Relaxed structures from a DFT study of these cases:
- a 2-atom Pt cluster on bare AlN(10-10)
- a single Pt adatom on bare AlN(10-10)
- a 3-atom Pt cluster on bare AlN(10-10)
- a 4-atom Pt cluster on bare AlN(10-10)
- a 5-atom Pt cluster on bare AlN(10-10)
- a 6-atom Pt cluster on bare AlN(10-10)

They can include metastable forms and reference structures, such as a clean host or a free molecule. Learned potentials proposed many of the starting structures, and made any amorphous part.

A slab (Al48N48Pt), relaxed in r2SCAN+rVV10 with the first 48 atoms held:
97
Lattice="10.556 0 0 -4.6852 8.7729 0 0 0 27.4" pbc="T T F"
N 8.3 0.931 2
N 0.482 2.393 2
N 3.22 3.856 2
N 5.958 5.318 2
N -1.861 6.78 2
N 0.877 8.242 2
Al 1.306 0.851 2.201
Al 4.044 2.313 2.201
Al 6.782 3.775 2.201
Al -1.037 5.237 2.201
Al 1.701 6.699 2.201
Al 4.439 8.161 2.201
Al 6.656 0.716 2.763
N 3.024 0.928 2.84
Al -1.162 2.178 2.763
N 5.762 2.39 2.84
Al 1.576 3.64 2.763
N -2.057 3.853 2.84
Al 4.313 5.102 2.763
N 0.681 5.315 2.84
Al -3.505 6.564 2.763
N 3.419 6.777 2.84
Al -0.767 8.026 2.763
N -4.399 8.239 2.84
N 6.92 0.221 4.64
N -0.898 1.683 4.64
N 1.84 3.146 4.64
N 4.577 4.608 4.64
N -3.241 6.07 4.64
N -0.503 7.532 4.64
Al -0.01 0.019 4.68
Al 2.728 1.482 4.68
Al 5.466 2.944 4.68
Al -2.352 4.406 4.68
Al 0.386 5.868 4.68
Al 3.124 7.33 4.68
Al 5.277 0.003 5.512
N 1.644 0.218 5.535
Al 8.015 1.465 5.512
N 4.381 1.681 5.535
Al 0.197 2.927 5.512
N 7.119 3.143 5.535
Al 2.935 4.389 5.512
N -0.699 4.605 5.535
Al 5.672 5.852 5.512
N 2.039 6.067 5.535
Al -2.146 7.314 5.512
N 4.776 7.529 5.535
Al 1.369 0.734 7.347
N 8.29 0.95 7.323
Al 4.109 2.199 7.347
N 0.474 2.414 7.327
Al 6.84 3.664 7.343
N 3.216 3.877 7.319
Al -0.978 5.12 7.347
N 5.948 5.336 7.311
Al 1.763 6.582 7.347
N -1.876 6.795 7.319
Al 4.5 8.046 7.344
N 0.865 8.26 7.327
Al 6.645 0.738 8.179
N 3.015 0.952 8.218
Al -1.174 2.2 8.179
N 5.765 2.409 8.234
Al 1.566 3.675 8.178
N 8.482 3.86 8.234
Al 4.301 5.155 8.183
N 0.666 5.336 8.218
Al 7.014 6.604 8.183
N 3.401 6.814 8.216
Al -0.791 8.054 8.178
N -4.42 8.274 8.215
N 6.944 0.199 10.033
N 9.663 1.651 10.033
N 1.86 3.118 10.02
N 4.577 4.592 9.971
N -3.227 6.061 9.971
N -0.491 7.5 10.02
Al 2.744 1.437 10.096
Al 5.414 2.921 10.069
Al -2.304 4.436 10.069
Al 0.414 5.831 10.096
Al 3.18 7.271 10.107
Al 5.878 8.712 10.107
Al 5.218 0.101 10.657
Al 7.977 1.537 10.693
Al 0.148 3.031 10.657
Al 2.888 4.507 10.656
Al -2.217 7.418 10.656
N 1.653 0.196 10.86
N 4.395 1.644 10.858
N 7.122 3.138 10.897
N -0.677 4.573 10.858
Al 5.667 5.862 10.885
N 2.053 6.047 10.859
N 4.814 7.46 10.877
Pt 6.553 4.2 12.466

A slab (Al48N48Pt), relaxed in PBEsol with the first 48 atoms held:
97
Lattice="10.556 0 0 -4.6852 8.7729 0 0 0 27.4" pbc="T T F"
N 8.3 0.931 2
N 0.482 2.393 2
N 3.22 3.856 2
N 5.958 5.318 2
N -1.861 6.78 2
N 0.877 8.242 2
Al 1.306 0.851 2.201
Al 4.044 2.313 2.201
Al 6.782 3.775 2.201
Al -1.037 5.237 2.201
Al 1.701 6.699 2.201
Al 4.439 8.161 2.201
Al 6.656 0.716 2.763
N 3.024 0.928 2.84
Al -1.162 2.178 2.763
N 5.762 2.39 2.84
Al 1.576 3.64 2.763
N -2.057 3.853 2.84
Al 4.313 5.102 2.763
N 0.681 5.315 2.84
Al -3.505 6.564 2.763
N 3.419 6.777 2.84
Al -0.767 8.026 2.763
N -4.399 8.239 2.84
N 6.92 0.221 4.64
N -0.898 1.683 4.64
N 1.84 3.146 4.64
N 4.577 4.608 4.64
N -3.241 6.07 4.64
N -0.503 7.532 4.64
Al -0.01 0.019 4.68
Al 2.728 1.482 4.68
Al 5.466 2.944 4.68
Al -2.352 4.406 4.68
Al 0.386 5.868 4.68
Al 3.124 7.33 4.68
Al 5.277 0.003 5.512
N 1.644 0.218 5.535
Al 8.015 1.465 5.512
N 4.381 1.681 5.535
Al 0.197 2.927 5.512
N 7.119 3.143 5.535
Al 2.935 4.389 5.512
N -0.699 4.605 5.535
Al 5.672 5.852 5.512
N 2.039 6.067 5.535
Al -2.146 7.314 5.512
N 4.776 7.529 5.535
N 8.289 0.952 7.327
N 0.474 2.415 7.331
N 3.217 3.877 7.323
N 5.947 5.337 7.315
N -1.877 6.794 7.323
Al 4.5 8.046 7.349
N 0.863 8.261 7.332
Al 1.37 0.734 7.353
Al 4.112 2.198 7.354
Al 6.841 3.663 7.35
Al -0.979 5.117 7.354
Al 1.762 6.581 7.353
Al 6.645 0.736 8.191
N 3.015 0.953 8.231
Al -1.173 2.198 8.191
Al 1.568 3.674 8.191
Al 4.301 5.155 8.193
N 0.665 5.336 8.231
Al 7.014 6.604 8.193
N 3.4 6.816 8.228
Al -0.791 8.051 8.191
N -4.421 8.277 8.228
N 5.766 2.411 8.252
N 8.48 3.86 8.252
N 6.945 0.196 10.045
N 9.665 1.648 10.045
N 1.863 3.116 10.034
N 4.58 4.596 9.983
N -3.233 6.061 9.983
N -0.492 7.496 10.034
Al 2.745 1.433 10.111
Al 5.413 2.919 10.09
Al -2.302 4.436 10.089
Al 0.416 5.827 10.111
Al 3.181 7.268 10.121
Al 5.881 8.709 10.121
Al 5.216 0.102 10.672
Al 7.979 1.533 10.715
Al 0.149 3.033 10.672
Al 2.889 4.509 10.674
Al -2.22 7.418 10.674
N 1.649 0.2 10.894
N 4.391 1.647 10.895
N 7.122 3.137 10.926
N -0.676 4.578 10.895
Al 5.667 5.862 10.908
N 2.05 6.052 10.894
N 4.811 7.464 10.907
Pt 6.556 4.197 12.478

A slab (Al48N48Pt), relaxed in rev-vdW-DF2 with the first 48 atoms held:
97
Lattice="10.556 0 0 -4.6852 8.7729 0 0 0 27.4" pbc="T T F"
N 8.3 0.931 2
N 0.482 2.393 2
N 3.22 3.856 2
N 5.958 5.318 2
N -1.861 6.78 2
N 0.877 8.242 2
Al 1.306 0.851 2.201
Al 4.044 2.313 2.201
Al 6.782 3.775 2.201
Al -1.037 5.237 2.201
Al 1.701 6.699 2.201
Al 4.439 8.161 2.201
Al 6.656 0.716 2.763
N 3.024 0.928 2.84
Al -1.162 2.178 2.763
N 5.762 2.39 2.84
Al 1.576 3.64 2.763
N -2.057 3.853 2.84
Al 4.313 5.102 2.763
N 0.681 5.315 2.84
Al -3.505 6.564 2.763
N 3.419 6.777 2.84
Al -0.767 8.026 2.763
N -4.399 8.239 2.84
N 6.92 0.221 4.64
N -0.898 1.683 4.64
N 1.84 3.146 4.64
N 4.577 4.608 4.64
N -3.241 6.07 4.64
N -0.503 7.532 4.64
Al -0.01 0.019 4.68
Al 2.728 1.482 4.68
Al 5.466 2.944 4.68
Al -2.352 4.406 4.68
Al 0.386 5.868 4.68
Al 3.124 7.33 4.68
Al 5.277 0.003 5.512
N 1.644 0.218 5.535
Al 8.015 1.465 5.512
N 4.381 1.681 5.535
Al 0.197 2.927 5.512
N 7.119 3.143 5.535
Al 2.935 4.389 5.512
N -0.699 4.605 5.535
Al 5.672 5.852 5.512
N 2.039 6.067 5.535
Al -2.146 7.314 5.512
N 4.776 7.529 5.535
N 8.289 0.952 7.333
N 0.473 2.415 7.337
N 3.215 3.878 7.329
N 5.947 5.338 7.322
N -1.877 6.796 7.329
N 0.864 8.262 7.337
Al 1.37 0.732 7.36
Al 4.11 2.197 7.36
Al 6.841 3.664 7.356
Al -0.977 5.118 7.36
Al 1.764 6.581 7.36
Al 4.501 8.045 7.356
Al 6.646 0.736 8.204
N 3.014 0.953 8.244
Al -1.173 2.198 8.204
Al 1.568 3.673 8.203
Al 4.301 5.153 8.207
N 0.666 5.337 8.244
Al 7.016 6.602 8.207
N 3.401 6.815 8.242
Al -0.79 8.052 8.203
N 6.135 8.275 8.242
N 5.765 2.411 8.261
N 8.481 3.861 8.261
N 4.581 4.594 10.003
N -3.231 6.059 10.003
N 6.946 0.198 10.064
Al 2.746 1.434 10.131
N 9.663 1.649 10.064
Al 5.416 2.919 10.104
N 1.862 3.115 10.052
Al -2.303 4.434 10.104
Al 0.416 5.827 10.131
Al 3.181 7.269 10.141
N -0.49 7.496 10.052
Al 5.88 8.71 10.141
Al 5.221 0.095 10.711
Al 0.152 3.025 10.711
Al 2.892 4.501 10.71
Al -2.215 7.411 10.71
Al 7.983 1.526 10.755
N 1.652 0.197 10.912
N 4.395 1.645 10.911
N 7.123 3.136 10.947
N -0.677 4.574 10.91
Al 5.669 5.858 10.942
N 2.052 6.048 10.912
N 4.812 7.463 10.928
Pt 6.555 4.199 12.529

A slab (Al48N48Pt2, net moment 2 μB), relaxed in r2SCAN+rVV10 with the first 48 atoms held:
98
Lattice="10.556 0 0 -4.6852 8.7729 0 0 0 27.4" pbc="T T F"
N 8.3 0.931 2
N 0.482 2.393 2
N 3.22 3.856 2
N 5.958 5.318 2
N -1.861 6.78 2
N 0.877 8.242 2
Al 1.306 0.851 2.201
Al 4.044 2.313 2.201
Al 6.782 3.775 2.201
Al -1.037 5.237 2.201
Al 1.701 6.699 2.201
Al 4.439 8.161 2.201
Al 6.656 0.716 2.763
N 3.024 0.928 2.84
Al -1.162 2.178 2.763
N 5.762 2.39 2.84
Al 1.576 3.64 2.763
N -2.057 3.853 2.84
Al 4.313 5.102 2.763
N 0.681 5.315 2.84
Al -3.505 6.564 2.763
N 3.419 6.777 2.84
Al -0.767 8.026 2.763
N -4.399 8.239 2.84
N 6.92 0.221 4.64
N -0.898 1.683 4.64
N 1.84 3.146 4.64
N 4.577 4.608 4.64
N -3.241 6.07 4.64
N -0.503 7.532 4.64
Al -0.01 0.019 4.68
Al 2.728 1.482 4.68
Al 5.466 2.944 4.68
Al -2.352 4.406 4.68
Al 0.386 5.868 4.68
Al 3.124 7.33 4.68
Al 5.277 0.003 5.512
N 1.644 0.218 5.535
Al 8.015 1.465 5.512
N 4.381 1.681 5.535
Al 0.197 2.927 5.512
N 7.119 3.143 5.535
Al 2.935 4.389 5.512
N -0.699 4.605 5.535
Al 5.672 5.852 5.512
N 2.039 6.067 5.535
Al -2.146 7.314 5.512
N 4.776 7.529 5.535
Al 1.371 0.736 7.348
N 8.295 0.953 7.324
Al 4.104 2.205 7.339
N 0.483 2.419 7.329
Al 6.837 3.665 7.339
N 3.213 3.876 7.309
Al -0.977 5.119 7.348
N 5.944 5.335 7.309
Al 1.76 6.581 7.345
N -1.882 6.793 7.329
Al 4.505 8.047 7.346
N 0.862 8.258 7.324
Al 6.651 0.726 8.174
N 3.028 0.95 8.23
Al -1.166 2.204 8.179
N 5.76 2.393 8.229
Al 1.577 3.691 8.2
N 8.479 3.861 8.229
Al 4.281 5.162 8.178
N 0.661 5.343 8.221
Al 7.008 6.592 8.2
N 3.393 6.825 8.207
Al -0.787 8.044 8.179
N -4.412 8.271 8.221
N 4.577 4.609 9.924
N 6.934 0.195 10.033
N -0.881 1.655 10.03
Al 5.452 2.97 10.02
N 1.859 3.128 10.015
N 7.319 6.045 10.013
N -0.488 7.502 10.03
Al 2.692 1.448 10.066
Al -2.306 4.417 10.065
Al 0.439 5.814 10.109
Al 3.171 7.241 10.105
Al 5.877 8.717 10.109
Al 5.24 0.062 10.682
Al 7.987 1.529 10.682
Al 0.156 3.04 10.665
Al -2.216 7.409 10.665
N 1.66 0.192 10.867
N 4.388 1.65 10.891
N 7.14 3.119 10.891
Al 2.951 4.441 10.88
N -0.687 4.577 10.868
Al 5.622 5.867 10.881
N 2.068 6.018 10.868
N 4.801 7.478 10.867
Pt 4.06 2.929 12.512
Pt 6.276 4.119 12.518

A slab (Al48N48Pt2, net moment 2 μB), relaxed in r2SCAN+rVV10 with the first 48 atoms held:
98
Lattice="10.556 0 0 -4.6852 8.7729 0 0 0 27.4" pbc="T T F"
N 8.3 0.931 2
N 0.482 2.393 2
N 3.22 3.856 2
N 5.958 5.318 2
N -1.861 6.78 2
N 0.877 8.242 2
Al 1.306 0.851 2.201
Al 4.044 2.313 2.201
Al 6.782 3.775 2.201
Al -1.037 5.237 2.201
Al 1.701 6.699 2.201
Al 4.439 8.161 2.201
Al 6.656 0.716 2.763
N 3.024 0.928 2.84
Al -1.162 2.178 2.763
N 5.762 2.39 2.84
Al 1.576 3.64 2.763
N -2.057 3.853 2.84
Al 4.313 5.102 2.763
N 0.681 5.315 2.84
Al -3.505 6.564 2.763
N 3.419 6.777 2.84
Al -0.767 8.026 2.763
N -4.399 8.239 2.84
N 6.92 0.221 4.64
N -0.898 1.683 4.64
N 1.84 3.146 4.64
N 4.577 4.608 4.64
N -3.241 6.07 4.64
N -0.503 7.532 4.64
Al -0.01 0.019 4.68
Al 2.728 1.482 4.68
Al 5.466 2.944 4.68
Al -2.352 4.406 4.68
Al 0.386 5.868 4.68
Al 3.124 7.33 4.68
Al 5.277 0.003 5.512
N 1.644 0.218 5.535
Al 8.015 1.465 5.512
N 4.381 1.681 5.535
Al 0.197 2.927 5.512
N 7.119 3.143 5.535
Al 2.935 4.389 5.512
N -0.699 4.605 5.535
Al 5.672 5.852 5.512
N 2.039 6.067 5.535
Al -2.146 7.314 5.512
N 4.776 7.529 5.535
Al 1.367 0.736 7.34
N 8.289 0.947 7.327
Al 4.108 2.195 7.346
N 0.472 2.412 7.324
Al 6.84 3.66 7.344
N 3.213 3.873 7.327
Al -0.975 5.122 7.344
N 5.948 5.34 7.324
Al 1.764 6.586 7.344
N -1.871 6.799 7.319
Al 4.501 8.043 7.346
N 0.864 8.262 7.323
Al 6.633 0.747 8.187
N 3.004 0.949 8.221
Al 9.372 2.214 8.175
N 5.747 2.415 8.218
Al 1.558 3.678 8.175
N 8.486 3.874 8.21
Al 4.3 5.139 8.187
N 0.671 5.338 8.209
Al -3.515 6.597 8.188
N 3.407 6.802 8.219
Al -0.788 8.053 8.188
N -4.406 8.268 8.221
N 6.926 0.194 10.031
N -0.882 1.66 10.021
N 1.85 3.119 10.021
N 4.597 4.587 10.031
N 7.325 6.042 10.003
N -0.485 7.508 10.003
Al 2.771 1.465 10.066
Al 5.488 2.909 10.097
Al 8.212 4.368 10.082
Al 0.413 5.841 10.082
Al 3.14 7.293 10.097
Al 5.851 8.747 10.066
Al 0.125 3.062 10.65
Al 5.207 0.105 10.689
Al 7.952 1.574 10.668
Al 2.879 4.502 10.667
Al 5.626 5.967 10.689
N 1.652 0.203 10.847
N -0.698 4.604 10.834
Al -2.139 7.302 10.786
N 4.391 1.661 10.854
N 7.133 3.118 10.853
N 2.051 6.042 10.853
N 4.787 7.51 10.854
Pt -2.724 8.41 12.789
Pt -2.062 7.206 14.669

A slab (Al48N48Pt2, net moment 2 μB), relaxed in PBEsol with the first 48 atoms held:
98
Lattice="10.556 0 0 -4.6852 8.7729 0 0 0 27.4" pbc="T T F"
N 8.3 0.931 2
N 0.482 2.393 2
N 3.22 3.856 2
N 5.958 5.318 2
N -1.861 6.78 2
N 0.877 8.242 2
Al 1.306 0.851 2.201
Al 4.044 2.313 2.201
Al 6.782 3.775 2.201
Al -1.037 5.237 2.201
Al 1.701 6.699 2.201
Al 4.439 8.161 2.201
Al 6.656 0.716 2.763
N 3.024 0.928 2.84
Al -1.162 2.178 2.763
N 5.762 2.39 2.84
Al 1.576 3.64 2.763
N -2.057 3.853 2.84
Al 4.313 5.102 2.763
N 0.681 5.315 2.84
Al -3.505 6.564 2.763
N 3.419 6.777 2.84
Al -0.767 8.026 2.763
N -4.399 8.239 2.84
N 6.92 0.221 4.64
N -0.898 1.683 4.64
N 1.84 3.146 4.64
N 4.577 4.608 4.64
N -3.241 6.07 4.64
N -0.503 7.532 4.64
Al -0.01 0.019 4.68
Al 2.728 1.482 4.68
Al 5.466 2.944 4.68
Al -2.352 4.406 4.68
Al 0.386 5.868 4.68
Al 3.124 7.33 4.68
Al 5.277 0.003 5.512
N 1.644 0.218 5.535
Al 8.015 1.465 5.512
N 4.381 1.681 5.535
Al 0.197 2.927 5.512
N 7.119 3.143 5.535
Al 2.935 4.389 5.512
N -0.699 4.605 5.535
Al 5.672 5.852 5.512
N 2.039 6.067 5.535
Al -2.146 7.314 5.512
N 4.776 7.529 5.535
N 8.295 0.955 7.328
Al 4.106 2.205 7.346
N 0.484 2.421 7.334
Al 6.837 3.664 7.346
N 3.213 3.877 7.313
N 5.943 5.336 7.313
Al 1.758 6.58 7.35
N -1.885 6.794 7.334
Al 4.505 8.048 7.35
N 0.86 8.259 7.328
Al 1.373 0.736 7.355
Al -0.979 5.118 7.354
Al 6.652 0.724 8.185
N 3.029 0.952 8.246
Al -1.164 2.203 8.192
N 5.76 2.393 8.245
Al 1.578 3.692 8.213
N 8.477 3.862 8.245
Al 4.28 5.164 8.187
N 0.659 5.345 8.234
Al 7.006 6.591 8.213
N 3.391 6.829 8.216
Al -0.787 8.042 8.192
N -4.412 8.274 8.234
N 4.575 4.614 9.935
N 6.937 0.189 10.042
N -0.876 1.653 10.042
Al 5.452 2.969 10.04
N 1.863 3.133 10.03
N 7.312 6.043 10.029
N -0.49 7.497 10.043
Al 2.694 1.447 10.085
Al -2.305 4.415 10.085
Al 0.441 5.809 10.123
Al 3.173 7.237 10.117
Al 5.879 8.713 10.123
Al 5.243 0.054 10.702
Al 7.991 1.522 10.702
Al 0.158 3.042 10.682
Al -2.22 7.41 10.682
N 1.656 0.197 10.902
N 4.39 1.646 10.926
N 7.142 3.116 10.926
Al 2.953 4.444 10.907
N -0.689 4.583 10.902
Al 5.617 5.867 10.907
N 2.065 6.026 10.902
N 4.796 7.485 10.902
Pt 4.066 2.918 12.517
Pt 6.274 4.101 12.519

A slab (Al48N48Pt2, net moment 2 μB), relaxed in rev-vdW-DF2 with the first 48 atoms held:
98
Lattice="10.556 0 0 -4.6852 8.7729 0 0 0 27.4" pbc="T T F"
N 8.3 0.931 2
N 0.482 2.393 2
N 3.22 3.856 2
N 5.958 5.318 2
N -1.861 6.78 2
N 0.877 8.242 2
Al 1.306 0.851 2.201
Al 4.044 2.313 2.201
Al 6.782 3.775 2.201
Al -1.037 5.237 2.201
Al 1.701 6.699 2.201
Al 4.439 8.161 2.201
Al 6.656 0.716 2.763
N 3.024 0.928 2.84
Al -1.162 2.178 2.763
N 5.762 2.39 2.84
Al 1.576 3.64 2.763
N -2.057 3.853 2.84
Al 4.313 5.102 2.763
N 0.681 5.315 2.84
Al -3.505 6.564 2.763
N 3.419 6.777 2.84
Al -0.767 8.026 2.763
N -4.399 8.239 2.84
N 6.92 0.221 4.64
N -0.898 1.683 4.64
N 1.84 3.146 4.64
N 4.577 4.608 4.64
N -3.241 6.07 4.64
N -0.503 7.532 4.64
Al -0.01 0.019 4.68
Al 2.728 1.482 4.68
Al 5.466 2.944 4.68
Al -2.352 4.406 4.68
Al 0.386 5.868 4.68
Al 3.124 7.33 4.68
Al 5.277 0.003 5.512
N 1.644 0.218 5.535
Al 8.015 1.465 5.512
N 4.381 1.681 5.535
Al 0.197 2.927 5.512
N 7.119 3.143 5.535
Al 2.935 4.389 5.512
N -0.699 4.605 5.535
Al 5.672 5.852 5.512
N 2.039 6.067 5.535
Al -2.146 7.314 5.512
N 4.776 7.529 5.535
N 8.294 0.955 7.334
N 0.483 2.42 7.339
N 3.212 3.878 7.32
N 5.943 5.337 7.32
N -1.883 6.794 7.339
N 0.861 8.26 7.334
Al 1.372 0.735 7.361
Al 4.105 2.205 7.352
Al 6.837 3.664 7.352
Al -0.977 5.117 7.361
Al 1.76 6.579 7.357
Al 4.505 8.046 7.358
Al 6.652 0.724 8.198
Al -1.164 2.201 8.204
Al 1.577 3.689 8.225
Al 4.283 5.16 8.204
N 0.66 5.344 8.247
Al 7.01 6.59 8.224
N 3.393 6.825 8.231
Al -0.785 8.041 8.204
N -4.412 8.273 8.246
N 3.029 0.951 8.257
N 5.76 2.393 8.256
N 8.477 3.861 8.256
N 1.863 3.131 10.047
N 4.576 4.612 9.959
N 7.315 6.043 10.046
N 6.936 0.192 10.063
Al 2.695 1.446 10.1
N -0.879 1.654 10.062
Al 5.452 2.969 10.055
Al -2.305 4.414 10.1
Al 0.441 5.811 10.143
Al 3.172 7.239 10.137
N -0.488 7.5 10.062
Al 5.878 8.715 10.142
Al 5.246 0.05 10.742
Al 7.993 1.518 10.741
Al 0.161 3.035 10.719
Al -2.215 7.403 10.719
N 1.659 0.194 10.918
N 4.392 1.648 10.938
N 7.139 3.115 10.938
Al 2.954 4.438 10.938
N -0.688 4.579 10.918
Al 5.622 5.863 10.939
N 2.066 6.022 10.919
N 4.799 7.481 10.92
Pt 4.051 2.916 12.573
Pt 6.287 4.116 12.577

A slab (Al48N48Pt2, net moment 2 μB), relaxed in PBEsol with the first 48 atoms held:
98
Lattice="10.556 0 0 -4.6852 8.7729 0 0 0 27.4" pbc="T T F"
N 8.3 0.931 2
N 0.482 2.393 2
N 3.22 3.856 2
N 5.958 5.318 2
N -1.861 6.78 2
N 0.877 8.242 2
Al 1.306 0.851 2.201
Al 4.044 2.313 2.201
Al 6.782 3.775 2.201
Al -1.037 5.237 2.201
Al 1.701 6.699 2.201
Al 4.439 8.161 2.201
Al 6.656 0.716 2.763
N 3.024 0.928 2.84
Al -1.162 2.178 2.763
N 5.762 2.39 2.84
Al 1.576 3.64 2.763
N -2.057 3.853 2.84
Al 4.313 5.102 2.763
N 0.681 5.315 2.84
Al -3.505 6.564 2.763
N 3.419 6.777 2.84
Al -0.767 8.026 2.763
N -4.399 8.239 2.84
N 6.92 0.221 4.64
N -0.898 1.683 4.64
N 1.84 3.146 4.64
N 4.577 4.608 4.64
N -3.241 6.07 4.64
N -0.503 7.532 4.64
Al -0.01 0.019 4.68
Al 2.728 1.482 4.68
Al 5.466 2.944 4.68
Al -2.352 4.406 4.68
Al 0.386 5.868 4.68
Al 3.124 7.33 4.68
Al 5.277 0.003 5.512
N 1.644 0.218 5.535
Al 8.015 1.465 5.512
N 4.381 1.681 5.535
Al 0.197 2.927 5.512
N 7.119 3.143 5.535
Al 2.935 4.389 5.512
N -0.699 4.605 5.535
Al 5.672 5.852 5.512
N 2.039 6.067 5.535
Al -2.146 7.314 5.512
N 4.776 7.529 5.535
Al 1.367 0.736 7.345
N 8.288 0.947 7.332
N 0.472 2.413 7.328
Al 6.84 3.66 7.35
N 3.213 3.874 7.332
Al -0.975 5.122 7.349
N 5.948 5.342 7.328
Al 1.764 6.586 7.35
N -1.871 6.8 7.324
N 0.862 8.263 7.328
Al 4.107 2.194 7.352
Al 4.502 8.042 7.353
Al 6.633 0.746 8.2
N 3.002 0.95 8.236
Al 9.373 2.212 8.188
N 5.746 2.416 8.231
Al 1.559 3.677 8.188
N 8.485 3.876 8.222
Al 4.301 5.138 8.2
N 0.67 5.339 8.222
Al -3.514 6.596 8.201
N 3.406 6.804 8.231
Al -0.789 8.052 8.201
N -4.405 8.27 8.236
N 6.925 0.192 10.046
N -0.879 1.66 10.036
N 1.848 3.117 10.036
N 4.599 4.587 10.045
N 7.325 6.042 10.017
N -0.486 7.508 10.017
Al 2.773 1.461 10.083
Al 5.491 2.908 10.111
Al 8.211 4.365 10.093
Al 0.416 5.84 10.093
Al 3.14 7.289 10.111
Al 5.853 8.743 10.084
Al 5.204 0.108 10.709
Al 7.952 1.575 10.684
Al 0.12 3.07 10.667
Al 2.878 4.502 10.684
Al 5.625 5.97 10.709
Al -2.131 7.287 10.824
N 1.651 0.205 10.888
N 4.389 1.67 10.887
N 7.131 3.123 10.887
N -0.706 4.617 10.867
N 2.048 6.046 10.886
N 4.781 7.516 10.888
Pt -2.733 8.426 12.805
Pt -2.173 7.398 14.818

A slab (Al48N48Pt2, net moment 2 μB), relaxed in rev-vdW-DF2 with the first 48 atoms held:
98
Lattice="10.556 0 0 -4.6852 8.7729 0 0 0 27.4" pbc="T T F"
N 8.3 0.931 2
N 0.482 2.393 2
N 3.22 3.856 2
N 5.958 5.318 2
N -1.861 6.78 2
N 0.877 8.242 2
Al 1.306 0.851 2.201
Al 4.044 2.313 2.201
Al 6.782 3.775 2.201
Al -1.037 5.237 2.201
Al 1.701 6.699 2.201
Al 4.439 8.161 2.201
Al 6.656 0.716 2.763
N 3.024 0.928 2.84
Al -1.162 2.178 2.763
N 5.762 2.39 2.84
Al 1.576 3.64 2.763
N -2.057 3.853 2.84
Al 4.313 5.102 2.763
N 0.681 5.315 2.84
Al -3.505 6.564 2.763
N 3.419 6.777 2.84
Al -0.767 8.026 2.763
N -4.399 8.239 2.84
N 6.92 0.221 4.64
N -0.898 1.683 4.64
N 1.84 3.146 4.64
N 4.577 4.608 4.64
N -3.241 6.07 4.64
N -0.503 7.532 4.64
Al -0.01 0.019 4.68
Al 2.728 1.482 4.68
Al 5.466 2.944 4.68
Al -2.352 4.406 4.68
Al 0.386 5.868 4.68
Al 3.124 7.33 4.68
Al 5.277 0.003 5.512
N 1.644 0.218 5.535
Al 8.015 1.465 5.512
N 4.381 1.681 5.535
Al 0.197 2.927 5.512
N 7.119 3.143 5.535
Al 2.935 4.389 5.512
N -0.699 4.605 5.535
Al 5.672 5.852 5.512
N 2.039 6.067 5.535
Al -2.146 7.314 5.512
N 4.776 7.529 5.535
N 8.288 0.948 7.338
N 0.472 2.413 7.334
N 3.212 3.874 7.338
N 5.947 5.341 7.334
N -1.871 6.8 7.33
N 0.863 8.264 7.334
Al 1.368 0.735 7.352
Al 4.108 2.194 7.359
Al 6.84 3.659 7.356
Al -0.975 5.121 7.356
Al 1.765 6.585 7.356
Al 4.502 8.042 7.359
Al 6.634 0.746 8.212
N 3.002 0.95 8.248
Al 9.373 2.212 8.2
N 5.746 2.416 8.244
Al 1.558 3.676 8.2
N 8.484 3.876 8.235
Al 4.3 5.137 8.212
N 0.67 5.34 8.235
Al -3.515 6.595 8.212
N 3.406 6.804 8.245
Al -0.787 8.052 8.212
N -4.406 8.269 8.249
N 7.326 6.041 10.034
N -0.485 7.508 10.034
N 6.927 0.191 10.063
Al 2.772 1.46 10.102
N -0.88 1.658 10.054
Al 5.49 2.906 10.131
N 1.85 3.116 10.054
Al 8.212 4.365 10.115
N 4.598 4.585 10.062
Al 0.415 5.838 10.114
Al 3.141 7.289 10.132
Al 5.855 8.744 10.102
Al 5.21 0.1 10.744
Al 7.956 1.568 10.723
Al 0.127 3.059 10.705
Al 2.882 4.495 10.723
Al 5.629 5.961 10.743
Al -2.134 7.291 10.841
N 1.652 0.203 10.907
N 4.391 1.663 10.906
N 7.132 3.12 10.905
N -0.701 4.608 10.886
N 2.05 6.043 10.905
N 4.786 7.512 10.906
Pt -2.72 8.402 12.85
Pt -2.075 7.226 14.782
